Relaxed structures: Fm-3m Ac(100) on P-42m AgIn5Se8(001)

4 cells of Ac(100) on 2 of AgIn5Se8(001), with [001] along [010]; the film is strained by +2.7% and +2.7% in the plane and −5.6% along its normal. The learned potential PET-MAD placed the film on the substrate, for up to three pairs of terminations. DFT then relaxed up to 6 Å on each side of the interface, with the rest of the substrate held and the rest of the film rigid, and the same atoms of each slab alone.

The strained slab of Fm-3m Ac(100) alone (Ac20), relaxed in r2SCAN+rVV10:
20
Lattice="0 5.8092 0 -11.6184 0 0 0 0 24" pbc="T T F"
Ac -10.431 1.983 6.802
Ac -4.624 1.983 6.8
Ac -7.528 4.888 6.801
Ac -1.718 4.888 6.799
Ac -7.525 1.983 9.381
Ac -1.72 1.983 9.378
Ac -10.433 4.887 9.38
Ac -4.621 4.888 9.377
Ac -10.429 1.98 12.016
Ac -4.62 1.98 12.016
Ac -7.524 4.885 12.016
Ac -1.715 4.885 12.016
Ac -7.533 1.988 14.592
Ac -1.724 1.988 14.592
Ac -10.438 4.893 14.592
Ac -4.628 4.893 14.592
Ac -10.445 1.994 17.116
Ac -4.635 1.994 17.116
Ac -7.54 4.899 17.116
Ac -1.731 4.899 17.116
